Relaxed structures from a DFT study of these cases:
- trichloro(cyclopentadienyl)hafnium adsorbed on amorphous WO3 with 4.1 OH per nm² (a model of tungsten's native oxide)
- the reaction O-H* + HfCpCl3 → O-Hf(C5H5)Cl2* + HCl (HfCpCl3 = trichloro(cyclopentadienyl)hafnium) on amorphous WO3 with 4.1 OH per nm² (a model of tungsten's native oxide)
- the reaction O-H* + HfCpCl3 → O-HfCl3* + CpH (HfCpCl3 = trichloro(cyclopentadienyl)hafnium) on amorphous WO3 with 4.1 OH per nm² (a model of tungsten's native oxide)
- the reaction HfCpCl3 → Hf(C5H5)Cl2* + Cl* (HfCpCl3 = trichloro(cyclopentadienyl)hafnium) on amorphous WO3 with 4.1 OH per nm² (a model of tungsten's native oxide)

They can include metastable forms and reference structures, such as a clean host or a free molecule. Learned potentials proposed many of the starting structures, and made any amorphous part.

A slab (C5Cl3H11HfO75W24), relaxed in r2SCAN+rVV10 with the first 41 atoms held:
119
Lattice="13 0 0 -6.5 11.2583 0 0 0 32.5" pbc="T T F"
O 9.265 6.312 6
O 4.03 7.802 6.834
O 5.082 1.396 6.901
O 6.802 7.093 6.996
W 8.525 6.497 7.505
O 9.619 2.319 7.848
W 5.19 7.299 7.954
O -4.59 11.031 8.09
O 8.461 4.839 8.161
O -3.351 7.589 8.39
W 5.209 1.922 8.495
O -0.436 8.037 8.542
O 4.078 3.421 8.591
O 6.772 2.964 8.651
O 0 2.267 8.779
O 4.562 5.848 8.786
O 1.914 5.646 9.039
W 8.707 3.062 9.056
O 5.324 8.605 9.173
O 6.236 0.538 9.312
O -2.498 9.728 9.434
O 3.776 1.086 9.534
O 7.17 6.813 9.628
W -1.751 8.041 9.59
W 3.144 4.679 9.686
W -3.952 10.958 9.659
O -5.116 9.355 10.006
O -2.032 6.262 10.066
O 8.383 1.628 10.191
O 9.856 3.882 10.182
O 2.038 3.284 10.321
W 0.402 2.379 10.408
O 1.269 0.734 10.642
W 6.707 8.163 10.662
O -0.513 4.042 10.75
W 7.045 0.512 11.014
O 11.819 1.503 11.228
O 2.555 7.682 11.188
O 1.342 10.29 11.179
O 3.686 5.254 11.292
O -0.996 8.367 11.286
O 5.69 9.83 11.342
W -1.928 4.939 11.444
O 5.254 7.302 11.633
O 5.369 0.173 11.739
O -3.506 10.381 11.792
O 9.209 5.706 11.957
O 7.724 7.861 12.19
W 5.117 11.243 12.226
O -1.01 6.11 12.437
W 3.572 7.05 12.383
O 7.251 1.653 12.515
O 3.228 1.676 12.597
O 3.456 11.014 12.719
O 10.624 3.754 12.784
W 3.891 0.15 12.931
O 0.55 2.725 12.875
W -0.715 8.194 13.177
W 8.778 6.76 13.319
O -2.742 7.726 13.303
O 1.006 8.784 13.324
O 2.314 6.073 13.525
O 3.59 8.484 13.556
O 12.586 0.012 13.693
O -1.397 9.706 13.707
O 4.616 5.865 14.095
O 7.242 5.913 14.054
O 5.288 0.96 14.216
W 6.788 1.918 14.335
O 6.105 3.518 14.321
O 8.643 2.884 14.421
O 2.553 3.57 14.45
W 2.379 9.806 14.411
O 7.93 0.046 14.464
W 0.705 3.21 14.541
O 9.695 5.469 14.521
O -3.724 10.93 14.543
W 10.183 3.701 14.714
O -0.816 4.21 14.751
H -0.85 6.256 14.775
O -0.593 7.195 14.758
O 8.218 8.257 14.808
O 10.972 1.883 14.877
W 3.027 5.307 15.116
O 3.982 10.516 15.318
W 6.057 5.52 15.434
O 0.474 1.746 15.53
W -4.614 9.798 15.616
W 11.787 0.48 15.73
O 1.85 9.028 15.841
O 1.282 4.698 15.987
O 4.403 4.658 16.141
O 6.768 10.432 16.105
O 7 1.822 16.232
O 2.786 6.753 16.19
H 2.216 7.57 16.216
O 6.036 7 16.262
H 0.694 5.319 16.452
O 10.158 3.862 16.556
O 7.086 4.535 16.624
H 7.013 0.968 16.689
H 7.137 3.557 16.682
Cl -0.791 10.159 16.978
H 10.086 4.705 17.055
O -3.651 9.527 17.057
O 11.47 0.832 17.356
Cl -3.545 6.659 17.53
Cl -0.221 6.921 18.005
Hf -2.06 8.492 18.155
H -2.935 11.152 19.501
H -4.63 9.093 19.808
C -2.679 10.168 19.863
C -3.572 9.083 20.025
H -0.472 10.298 20.13
C -1.379 9.717 20.192
C -2.825 7.962 20.455
H -3.215 6.971 20.629
C -1.47 8.354 20.559
H -0.646 7.716 20.834

A slab (C5Cl3H11HfO75W24), relaxed in r2SCAN+rVV10 with the first 41 atoms held:
119
Lattice="13 0 0 -6.5 11.2583 0 0 0 32.5" pbc="T T F"
O 9.265 6.312 6
O 4.03 7.802 6.834
O 5.082 1.396 6.901
O 6.802 7.093 6.996
W 8.525 6.497 7.505
O 9.619 2.319 7.848
W 5.19 7.299 7.954
O -4.59 11.031 8.09
O 8.461 4.839 8.161
O -3.351 7.589 8.39
W 5.209 1.922 8.495
O -0.436 8.037 8.542
O 4.078 3.421 8.591
O 6.772 2.964 8.651
O 0 2.267 8.779
O 4.562 5.848 8.786
O 1.914 5.646 9.039
W 8.707 3.062 9.056
O 5.324 8.605 9.173
O 6.236 0.538 9.312
O -2.498 9.728 9.434
O 3.776 1.086 9.534
O 7.17 6.813 9.628
W -1.751 8.041 9.59
W 3.144 4.679 9.686
W -3.952 10.958 9.659
O -5.116 9.355 10.006
O -2.032 6.262 10.066
O 8.383 1.628 10.191
O 9.856 3.882 10.182
O 2.038 3.284 10.321
W 0.402 2.379 10.408
O 1.269 0.734 10.642
W 6.707 8.163 10.662
O -0.513 4.042 10.75
W 7.045 0.512 11.014
O 11.819 1.503 11.228
O 2.555 7.682 11.188
O 1.342 10.29 11.179
O 3.686 5.254 11.292
O -0.996 8.367 11.286
O 5.684 9.834 11.316
W -1.933 4.937 11.455
O 5.272 7.297 11.638
O 5.365 0.194 11.732
O -3.504 10.404 11.772
O 9.24 5.727 12.002
O 7.743 7.883 12.195
W 5.112 11.235 12.212
O -0.999 6.107 12.439
W 3.578 7.038 12.368
O 7.26 1.63 12.535
O 3.228 1.699 12.631
O 3.463 10.976 12.694
O 10.647 3.748 12.794
W 3.879 0.16 12.94
O 0.605 2.847 12.9
W -0.732 8.158 13.175
W 8.747 6.788 13.354
O -2.711 7.691 13.379
O 0.998 8.666 13.376
O 2.366 5.997 13.464
O 3.576 8.443 13.577
O -1.38 9.7 13.645
O 6.097 11.217 13.684
O 7.239 5.867 14.013
O 4.644 5.831 14.084
O 5.289 0.913 14.239
O 6.072 3.473 14.34
W 6.784 1.883 14.354
O 8.624 2.878 14.368
W 2.365 9.74 14.458
O -3.717 10.9 14.507
O 1.439 11.245 14.455
W 0.706 3.241 14.584
O 9.684 5.469 14.597
O 10.924 1.745 14.735
O 2.585 3.489 14.748
W 10.14 3.707 14.715
O -0.604 7.169 14.833
O -0.931 4.041 14.87
O 8.251 8.161 14.854
H -1.417 6.686 15.047
W 3.085 5.302 15.099
O 3.988 10.424 15.311
H 0.471 5.805 15.41
O 0.43 1.738 15.503
O 1.1 5.057 15.534
W 6.093 5.475 15.451
W 11.781 0.435 15.611
W -4.623 9.774 15.607
O 1.795 8.984 15.884
O 6.733 10.422 16.08
O 7.079 1.835 16.218
O 4.451 4.671 16.173
O 2.894 6.741 16.205
H 2.288 7.528 16.237
O 6.087 6.969 16.25
H 7.262 3.541 16.645
O 10.065 3.583 16.559
O 7.178 4.523 16.596
H 7.635 1.234 16.765
O -3.721 9.598 17.033
H 10.786 3.74 17.224
O 11.425 0.861 17.269
Cl 8.767 0.183 18.162
Cl -0.828 3.342 18.621
Hf 10.618 1.473 19.153
H 4.862 9.698 19.285
H 0.444 0.128 19.411
C 12.554 0.171 20.02
Cl 9.061 3.048 19.973
C 4.959 10.54 19.955
C 3.979 10.982 20.877
C 12.254 1.165 20.984
H 3.011 10.533 21.035
H -0.122 2.006 21.24
C 10.975 0.885 21.519
H 10.452 1.473 22.255

A slab (C5Cl3H11HfO75W24), relaxed in r2SCAN+rVV10 with the first 41 atoms held:
119
Lattice="13 0 0 -6.5 11.2583 0 0 0 32.5" pbc="T T F"
O 9.265 6.312 6
O 4.03 7.802 6.834
O 5.082 1.396 6.901
O 6.802 7.093 6.996
W 8.525 6.497 7.505
O 9.619 2.319 7.848
W 5.19 7.299 7.954
O -4.59 11.031 8.09
O 8.461 4.839 8.161
O -3.351 7.589 8.39
W 5.209 1.922 8.495
O -0.436 8.037 8.542
O 4.078 3.421 8.591
O 6.772 2.964 8.651
O 0 2.267 8.779
O 4.562 5.848 8.786
O 1.914 5.646 9.039
W 8.707 3.062 9.056
O 5.324 8.605 9.173
O 6.236 0.538 9.312
O -2.498 9.728 9.434
O 3.776 1.086 9.534
O 7.17 6.813 9.628
W -1.751 8.041 9.59
W 3.144 4.679 9.686
W -3.952 10.958 9.659
O -5.116 9.355 10.006
O -2.032 6.262 10.066
O 8.383 1.628 10.191
O 9.856 3.882 10.182
O 2.038 3.284 10.321
W 0.402 2.379 10.408
O 1.269 0.734 10.642
W 6.707 8.163 10.662
O -0.513 4.042 10.75
W 7.045 0.512 11.014
O 11.819 1.503 11.228
O 2.555 7.682 11.188
O 1.342 10.29 11.179
O 3.686 5.254 11.292
O -0.996 8.367 11.286
O 5.689 9.836 11.317
W -1.931 4.933 11.452
O 5.277 7.295 11.641
O 5.375 0.151 11.751
O -3.501 10.39 11.778
O 9.228 5.739 12.017
O 7.761 7.878 12.171
W 5.126 11.233 12.227
W 3.58 7.042 12.368
O 7.216 1.671 12.498
O -1.02 6.114 12.464
O 3.241 1.674 12.637
O 3.471 10.96 12.705
O 0.64 2.814 12.84
O 10.601 3.743 12.765
W 3.893 0.137 12.941
W -0.702 8.143 13.192
O 1.015 8.719 13.273
W 8.734 6.795 13.35
O 2.355 6.005 13.463
O -2.75 7.696 13.49
O 3.583 8.445 13.569
O -1.362 9.663 13.699
O 6.114 11.196 13.686
O 4.629 5.857 14.112
O 7.225 5.922 14.068
O 5.305 0.922 14.25
W 6.784 1.926 14.33
O 8.606 2.868 14.349
O 6.058 3.511 14.311
O 7.921 0.003 14.402
W 2.367 9.771 14.411
W 0.706 3.229 14.526
O -3.707 10.841 14.497
O 9.626 5.43 14.631
O 10.91 1.745 14.67
O 2.583 3.494 14.717
W 10.136 3.709 14.709
O 8.023 8.374 14.707
O -0.932 4.032 14.754
O -0.495 7.186 14.835
W 3.053 5.308 15.099
O 3.949 10.44 15.337
H 0.411 5.751 15.382
O 0.407 1.754 15.472
O 1.066 5.024 15.517
W 6.064 5.486 15.48
W -4.66 9.82 15.641
W 11.729 0.482 15.651
H -0.77 7.627 15.669
O 1.755 8.982 15.81
O 6.721 10.455 16.147
O 7.082 1.845 16.21
O 4.416 4.681 16.185
O 2.826 6.737 16.211
H 2.242 7.546 16.189
O 6.079 6.958 16.322
H 7.208 3.509 16.632
O 10.145 3.501 16.553
O 7.14 4.496 16.61
H 6.797 1.146 16.828
O -3.719 9.108 16.971
H 10.498 2.749 17.066
O 11.342 1.031 17.227
Cl 2.857 0.667 17.309
Cl -0.978 8.236 17.707
Hf -2.472 10.018 18.404
Cl 5.939 0.221 18.612
H -4.302 7.732 19.461
H -5.383 10.188 19.489
C -3.859 8.615 19.897
C -4.428 9.909 19.91
C -2.576 8.695 20.492
C -3.497 10.792 20.509
H 2.881 0.599 20.625
H -1.878 7.881 20.601
C -2.355 10.039 20.874
H -1.457 10.431 21.324

A slab (C5Cl3H11HfO75W24), relaxed in r2SCAN+rVV10 with the first 41 atoms held:
119
Lattice="13 0 0 -6.5 11.2583 0 0 0 32.5" pbc="T T F"
O 9.265 6.312 6
O 4.03 7.802 6.834
O 5.082 1.396 6.901
O 6.802 7.093 6.996
W 8.525 6.497 7.505
O 9.619 2.319 7.848
W 5.19 7.299 7.954
O -4.59 11.031 8.09
O 8.461 4.839 8.161
O -3.351 7.589 8.39
W 5.209 1.922 8.495
O -0.436 8.037 8.542
O 4.078 3.421 8.591
O 6.772 2.964 8.651
O 0 2.267 8.779
O 4.562 5.848 8.786
O 1.914 5.646 9.039
W 8.707 3.062 9.056
O 5.324 8.605 9.173
O 6.236 0.538 9.312
O -2.498 9.728 9.434
O 3.776 1.086 9.534
O 7.17 6.813 9.628
W -1.751 8.041 9.59
W 3.144 4.679 9.686
W -3.952 10.958 9.659
O -5.116 9.355 10.006
O -2.032 6.262 10.066
O 8.383 1.628 10.191
O 9.856 3.882 10.182
O 2.038 3.284 10.321
W 0.402 2.379 10.408
O 1.269 0.734 10.642
W 6.707 8.163 10.662
O -0.513 4.042 10.75
W 7.045 0.512 11.014
O 11.819 1.503 11.228
O 2.555 7.682 11.188
O 1.342 10.29 11.179
O 3.686 5.254 11.292
O -0.996 8.367 11.286
O 5.682 9.822 11.311
W -1.929 4.928 11.448
O 5.277 7.291 11.636
O -3.489 10.386 11.748
O 5.377 0.178 11.751
O 9.219 5.715 12.013
O 7.742 7.898 12.224
W 5.12 11.234 12.209
O -1.007 6.101 12.433
W 3.577 7.043 12.371
O 7.258 1.641 12.528
O 3.242 1.671 12.617
O 3.471 10.974 12.732
O 0.646 2.815 12.797
O 10.61 3.724 12.764
W 3.869 0.126 12.94
W -0.694 8.187 13.171
W 8.766 6.799 13.339
O -2.709 7.697 13.363
O 1.009 8.724 13.368
O 2.371 6.026 13.483
O 3.592 8.46 13.568
O 6.131 11.244 13.639
O -1.388 9.703 13.685
O 4.673 5.848 14.098
O 7.282 5.908 14.082
O 5.29 0.937 14.245
W 6.79 1.897 14.346
O 6.112 3.503 14.318
O 8.641 2.875 14.417
O -3.858 10.848 14.412
O 7.958 0.011 14.455
W 0.747 3.275 14.474
W 2.453 9.81 14.463
O 2.627 3.533 14.595
O 9.726 5.452 14.622
O 11.004 1.797 14.694
W 10.187 3.693 14.702
O -0.855 4.136 14.705
H -1.264 6.463 14.825
O -0.574 7.144 14.776
O -4.663 8.218 14.947
W 3.114 5.309 15.105
O 4.038 10.478 15.336
O 0.489 1.82 15.45
W 6.107 5.469 15.472
W 11.858 0.505 15.651
O 1.177 4.965 15.66
H 0.543 5.703 15.674
W -4.474 9.773 15.743
O 1.865 9.009 15.871
O -6.109 10.58 16.038
O 7.038 1.805 16.235
O 4.456 4.641 16.174
O 2.908 6.758 16.19
H 2.366 7.6 16.196
O 6.069 6.948 16.293
O 10.266 3.562 16.555
O 7.174 4.498 16.631
O -2.916 9.869 16.638
H 7.228 3.515 16.676
H 6.791 1.05 16.799
H -2.535 6.767 16.772
H -0.151 8.01 17.03
H 10.622 2.827 17.088
O 11.473 1.042 17.226
C -2.042 7.034 17.696
C -0.787 7.671 17.834
Cl -5.001 8.828 18.059
Cl -0.757 11.012 18.381
Hf -2.461 9.307 18.586
C -2.586 6.85 18.992
H -3.549 6.415 19.213
C -0.559 7.882 19.218
H 0.299 8.378 19.645
C -1.665 7.364 19.931
Cl -3.26 10.156 20.629
H -1.803 7.398 21

A slab (C5Cl3H11HfO75W24), relaxed in r2SCAN+rVV10 with the first 41 atoms held:
119
Lattice="13 0 0 -6.5 11.2583 0 0 0 32.5" pbc="T T F"
O 9.265 6.312 6
O 4.03 7.802 6.834
O 5.082 1.396 6.901
O 6.802 7.093 6.996
W 8.525 6.497 7.505
O 9.619 2.319 7.848
W 5.19 7.299 7.954
O -4.59 11.031 8.09
O 8.461 4.839 8.161
O -3.351 7.589 8.39
W 5.209 1.922 8.495
O -0.436 8.037 8.542
O 4.078 3.421 8.591
O 6.772 2.964 8.651
O 0 2.267 8.779
O 4.562 5.848 8.786
O 1.914 5.646 9.039
W 8.707 3.062 9.056
O 5.324 8.605 9.173
O 6.236 0.538 9.312
O -2.498 9.728 9.434
O 3.776 1.086 9.534
O 7.17 6.813 9.628
W -1.751 8.041 9.59
W 3.144 4.679 9.686
W -3.952 10.958 9.659
O -5.116 9.355 10.006
O -2.032 6.262 10.066
O 8.383 1.628 10.191
O 9.856 3.882 10.182
O 2.038 3.284 10.321
W 0.402 2.379 10.408
O 1.269 0.734 10.642
W 6.707 8.163 10.662
O -0.513 4.042 10.75
W 7.045 0.512 11.014
O 11.819 1.503 11.228
O 2.555 7.682 11.188
O 1.342 10.29 11.179
O 3.686 5.254 11.292
O -0.996 8.367 11.286
O 5.691 9.83 11.342
W -1.927 4.939 11.444
O 5.254 7.302 11.633
O 5.369 0.173 11.739
O -3.506 10.381 11.792
O 9.21 5.706 11.957
O 7.724 7.86 12.19
W 5.118 11.243 12.225
O -1.009 6.11 12.437
W 3.572 7.05 12.383
O 7.25 1.653 12.515
O 3.227 1.676 12.597
O 3.457 11.014 12.717
O 10.625 3.753 12.784
W 3.891 0.15 12.931
O 0.551 2.73 12.873
W -0.715 8.194 13.177
W 8.778 6.759 13.319
O -2.742 7.726 13.303
O 1.006 8.783 13.324
O 2.315 6.072 13.524
O 3.59 8.484 13.555
O 12.586 0.014 13.692
O -1.397 9.707 13.706
O 4.617 5.866 14.095
O 7.242 5.914 14.054
O 5.288 0.96 14.216
W 6.787 1.919 14.335
O 6.104 3.519 14.32
O 8.641 2.883 14.418
W 2.38 9.806 14.411
O 7.93 0.046 14.463
W 0.705 3.213 14.54
O 2.554 3.57 14.453
O 9.694 5.468 14.521
O -3.724 10.929 14.542
W 10.181 3.701 14.714
O -0.819 4.209 14.752
H -0.854 6.257 14.776
O -0.594 7.195 14.758
O 8.218 8.257 14.808
O 10.969 1.882 14.876
W 3.029 5.307 15.115
O 3.982 10.515 15.317
W 6.058 5.521 15.434
O 0.472 1.748 15.529
W -4.613 9.797 15.616
W 11.787 0.48 15.729
O 1.85 9.028 15.841
O 1.28 4.704 15.983
O 4.404 4.66 16.141
O 6.769 10.433 16.104
O 6.998 1.823 16.231
O 2.788 6.755 16.189
H 2.216 7.571 16.216
O 6.037 7.001 16.262
H 0.692 5.327 16.445
O 10.154 3.86 16.556
O 7.088 4.537 16.623
H 7.008 0.969 16.688
H 7.14 3.559 16.68
Cl -0.79 10.175 16.965
H 10.087 4.704 17.055
O -3.649 9.526 17.056
O 11.471 0.831 17.355
Cl -3.521 6.661 17.527
Cl -0.204 6.941 18.003
Hf -2.047 8.506 18.15
H -3.488 10.919 19.52
C -2.962 10.044 19.87
H -4.569 8.504 19.968
H -0.854 10.749 19.986
C -3.533 8.772 20.109
C -1.572 9.954 20.112
C -2.494 7.894 20.495
C -1.282 8.626 20.499
H -2.599 6.84 20.702
H -0.304 8.228 20.718

A slab (C5Cl3H11HfO75W24), relaxed in r2SCAN+rVV10 with the first 41 atoms held:
119
Lattice="13 0 0 -6.5 11.2583 0 0 0 32.5" pbc="T T F"
O 9.265 6.312 6
O 4.03 7.802 6.834
O 5.082 1.396 6.901
O 6.802 7.093 6.996
W 8.525 6.497 7.505
O 9.619 2.319 7.848
W 5.19 7.299 7.954
O -4.59 11.031 8.09
O 8.461 4.839 8.161
O -3.351 7.589 8.39
W 5.209 1.922 8.495
O -0.436 8.037 8.542
O 4.078 3.421 8.591
O 6.772 2.964 8.651
O 0 2.267 8.779
O 4.562 5.848 8.786
O 1.914 5.646 9.039
W 8.707 3.062 9.056
O 5.324 8.605 9.173
O 6.236 0.538 9.312
O -2.498 9.728 9.434
O 3.776 1.086 9.534
O 7.17 6.813 9.628
W -1.751 8.041 9.59
W 3.144 4.679 9.686
W -3.952 10.958 9.659
O -5.116 9.355 10.006
O -2.032 6.262 10.066
O 8.383 1.628 10.191
O 9.856 3.882 10.182
O 2.038 3.284 10.321
W 0.402 2.379 10.408
O 1.269 0.734 10.642
W 6.707 8.163 10.662
O -0.513 4.042 10.75
W 7.045 0.512 11.014
O 11.819 1.503 11.228
O 2.555 7.682 11.188
O 1.342 10.29 11.179
O 3.686 5.254 11.292
O -0.996 8.367 11.286
O 5.689 9.832 11.321
W -1.931 4.935 11.454
O 5.277 7.292 11.639
O 5.373 0.184 11.74
O -3.504 10.406 11.78
O 9.241 5.736 12.027
O 7.752 7.884 12.194
W 5.129 11.237 12.228
O -1.005 6.109 12.442
W 3.581 7.039 12.365
O 7.251 1.652 12.517
O 3.255 1.704 12.621
O 3.477 10.963 12.726
O 10.626 3.74 12.776
W 3.884 0.159 12.944
O 0.643 2.83 12.857
W -0.713 8.166 13.178
W 8.745 6.805 13.363
O -2.711 7.684 13.433
O 1.001 8.68 13.355
O 2.377 6 13.47
O 3.586 8.445 13.572
O -1.384 9.7 13.653
O 6.131 11.215 13.674
O 7.254 5.87 14.043
O 4.659 5.838 14.1
O 5.304 0.927 14.241
W 6.802 1.899 14.334
O 8.625 2.89 14.335
O 6.084 3.485 14.367
W 2.414 9.775 14.449
O 1.434 11.252 14.446
W 0.72 3.256 14.539
O -3.726 10.937 14.516
O 9.685 5.455 14.644
O 10.949 1.77 14.668
O 2.603 3.497 14.73
W 10.154 3.707 14.706
O -0.904 4.077 14.779
O -0.569 7.174 14.833
O 8.186 8.222 14.823
W 3.095 5.306 15.103
H -1.385 6.701 15.056
O 3.975 10.463 15.343
H 0.49 5.804 15.407
O 0.434 1.783 15.499
O 1.113 5.052 15.535
W 6.102 5.476 15.468
W -4.664 9.818 15.6
W 11.763 0.507 15.671
O 1.831 8.971 15.848
O 6.716 10.492 16.127
O 7.102 1.807 16.215
O 4.458 4.667 16.187
O 2.896 6.736 16.214
H 2.316 7.55 16.218
O 6.089 6.966 16.275
O 10.145 3.505 16.549
O 7.188 4.528 16.627
H 7.354 0.989 16.676
H 7.324 3.558 16.692
O -3.734 9.596 17.005
H 4.396 1.175 17.069
H 10.479 2.77 17.097
O 11.337 1.061 17.231
C 4.259 1.425 18.112
H 4.987 3.526 18.222
Cl 0.382 10.588 18.162
C 4.575 2.662 18.719
H -3.021 10.782 18.968
C 3.776 0.551 19.121
Cl 7.798 2.647 19.468
Hf 6.148 1.001 19.659
C 4.293 2.553 20.104
C 3.786 1.253 20.348
H 4.453 3.324 20.844
H 3.497 0.856 21.308
Cl 6.479 0.071 21.769

A slab (H6O75W24), relaxed in r2SCAN+rVV10 with the first 41 atoms held:
105
Lattice="13 0 0 -6.5 11.2583 0 0 0 32.5" pbc="T T F"
O 9.265 6.312 6
O 4.03 7.802 6.834
O 5.082 1.396 6.901
O 6.802 7.093 6.996
W 8.525 6.497 7.505
O 9.619 2.319 7.848
W 5.19 7.299 7.954
O -4.59 11.031 8.09
O 8.461 4.839 8.161
O -3.351 7.589 8.39
W 5.209 1.922 8.495
O -0.436 8.037 8.542
O 4.078 3.421 8.591
O 6.772 2.964 8.651
O 0 2.267 8.779
O 4.562 5.848 8.786
O 1.914 5.646 9.039
W 8.707 3.062 9.056
O 5.324 8.605 9.173
O 6.236 0.538 9.312
O -2.498 9.728 9.434
O 3.776 1.086 9.534
O 7.17 6.813 9.628
W -1.751 8.041 9.59
W 3.144 4.679 9.686
W -3.952 10.958 9.659
O -5.116 9.355 10.006
O -2.032 6.262 10.066
O 8.383 1.628 10.191
O 9.856 3.882 10.182
O 2.038 3.284 10.321
W 0.402 2.379 10.408
O 1.269 0.734 10.642
W 6.707 8.163 10.662
O -0.513 4.042 10.75
W 7.045 0.512 11.014
O 11.819 1.503 11.228
O 2.555 7.682 11.188
O 1.342 10.29 11.179
O 3.686 5.254 11.292
O -0.996 8.367 11.286
O 5.689 9.824 11.344
W -1.931 4.944 11.445
O 5.249 7.302 11.637
O 5.385 0.161 11.753
O -3.495 10.386 11.773
O 9.233 5.711 11.975
O 7.726 7.849 12.189
W 5.1 11.241 12.214
O -0.996 6.105 12.431
W 3.572 7.047 12.38
O 7.244 1.676 12.512
O 3.241 1.68 12.594
O 3.439 11.005 12.711
O 10.638 3.747 12.784
W 3.878 0.145 12.939
O 0.559 2.74 12.881
W -0.713 8.191 13.173
W 8.792 6.77 13.348
O -2.714 7.72 13.283
O 1.013 8.789 13.316
O 2.321 6.052 13.523
O 3.58 8.475 13.567
O 12.559 0.037 13.678
O -1.381 9.701 13.726
O 7.235 5.886 14.026
O 4.621 5.861 14.091
O 5.289 0.947 14.229
W 6.786 1.907 14.323
O 8.642 2.904 14.357
O 6.084 3.5 14.363
W 2.37 9.805 14.402
O 7.935 0.06 14.457
O 2.568 3.55 14.49
O 9.696 5.467 14.535
O -3.728 10.925 14.505
W 0.712 3.197 14.553
W 10.188 3.677 14.699
H -0.854 6.238 14.713
O -0.557 7.165 14.745
O -0.822 4.186 14.783
O -4.705 8.168 14.849
O 10.96 1.886 14.911
W 3.042 5.301 15.112
O 3.96 10.512 15.313
W 6.074 5.519 15.421
O 0.463 1.734 15.534
W -4.619 9.78 15.601
W 11.79 0.449 15.749
O 1.813 9.037 15.835
O 1.274 4.702 15.974
H 2.237 7.599 16.146
O 6.72 10.406 16.064
O 7.076 1.847 16.225
O 4.42 4.682 16.155
O 2.771 6.754 16.179
O 6.075 7.002 16.241
H 0.653 5.337 16.352
H 7.583 1.139 16.635
H 7.172 3.565 16.622
O 10.068 3.83 16.565
O 7.153 4.549 16.608
H 9.444 4.416 17.013
O -3.714 9.626 17.026
O 11.444 0.805 17.367

A slab (C5Cl2H10HfO75W24), relaxed in r2SCAN+rVV10 with the first 41 atoms held:
117
Lattice="13 0 0 -6.5 11.2583 0 0 0 32.5" pbc="T T F"
O 9.265 6.312 6
O 4.03 7.802 6.834
O 5.082 1.396 6.901
O 6.802 7.093 6.996
W 8.525 6.497 7.505
O 9.619 2.319 7.848
W 5.19 7.299 7.954
O -4.59 11.031 8.09
O 8.461 4.839 8.161
O -3.351 7.589 8.39
W 5.209 1.922 8.495
O -0.436 8.037 8.542
O 4.078 3.421 8.591
O 6.772 2.964 8.651
O 0 2.267 8.779
O 4.562 5.848 8.786
O 1.914 5.646 9.039
W 8.707 3.062 9.056
O 5.324 8.605 9.173
O 6.236 0.538 9.312
O -2.498 9.728 9.434
O 3.776 1.086 9.534
O 7.17 6.813 9.628
W -1.751 8.041 9.59
W 3.144 4.679 9.686
W -3.952 10.958 9.659
O -5.116 9.355 10.006
O -2.032 6.262 10.066
O 8.383 1.628 10.191
O 9.856 3.882 10.182
O 2.038 3.284 10.321
W 0.402 2.379 10.408
O 1.269 0.734 10.642
W 6.707 8.163 10.662
O -0.513 4.042 10.75
W 7.045 0.512 11.014
O 11.819 1.503 11.228
O 2.555 7.682 11.188
O 1.342 10.29 11.179
O 3.686 5.254 11.292
O -0.996 8.367 11.286
O 5.682 9.841 11.304
W -1.932 4.934 11.454
O 5.271 7.301 11.643
O 5.373 0.187 11.74
O -3.502 10.403 11.774
O 9.236 5.736 12.014
O 7.743 7.875 12.195
W 5.12 11.234 12.219
O -1.003 6.112 12.442
W 3.577 7.037 12.368
O 7.255 1.648 12.527
O 3.248 1.696 12.635
O 3.47 10.954 12.704
O 10.625 3.753 12.773
W 3.881 0.15 12.947
O 0.64 2.847 12.861
W -0.725 8.152 13.176
W 8.746 6.788 13.365
O -2.715 7.683 13.42
O 0.996 8.669 13.378
O 2.374 5.996 13.469
O 3.573 8.439 13.585
O -1.386 9.691 13.646
O 6.126 11.176 13.674
O 7.246 5.853 14.032
O 4.655 5.835 14.1
O 5.304 0.905 14.242
W 6.799 1.873 14.342
O 8.636 2.863 14.363
O 6.079 3.461 14.361
O 1.441 11.253 14.445
W 0.724 3.25 14.546
W 2.384 9.753 14.458
O -3.727 10.911 14.511
O 10.969 1.739 14.593
O 9.682 5.454 14.634
O 2.602 3.499 14.729
W 10.157 3.691 14.722
O -0.908 4.06 14.803
O -0.59 7.158 14.833
O 8.19 8.201 14.828
H -1.396 6.65 15.017
W 3.091 5.305 15.109
O 3.975 10.453 15.328
H 0.487 5.802 15.41
O 0.447 1.748 15.458
O 1.111 5.052 15.541
W 6.097 5.459 15.459
W 11.775 0.48 15.595
W -4.667 9.801 15.602
O 1.807 9.002 15.887
O 6.701 10.474 16.115
O 7.091 1.825 16.231
O 4.45 4.67 16.19
O 2.894 6.75 16.205
H 2.295 7.542 16.24
O 6.127 6.936 16.288
O 10.167 3.475 16.535
H 7.226 3.484 16.582
O 7.179 4.474 16.599
H 7.659 1.241 16.762
O -3.752 9.578 17.01
O 11.336 1.108 17.155
H 9.188 5.592 17.887
Hf 10.528 2.769 18.382
Cl 8.967 0.917 18.677
Cl -0.096 2.846 18.744
C 9.455 5.01 18.755
H 7.633 3.775 19.077
H -1.442 5.624 19.169
C 8.633 4.044 19.376
C -2.303 5.027 19.426
C 9.357 3.489 20.462
C 10.629 4.095 20.493
H 9.001 2.715 21.124
H -1.571 3.868 21.181
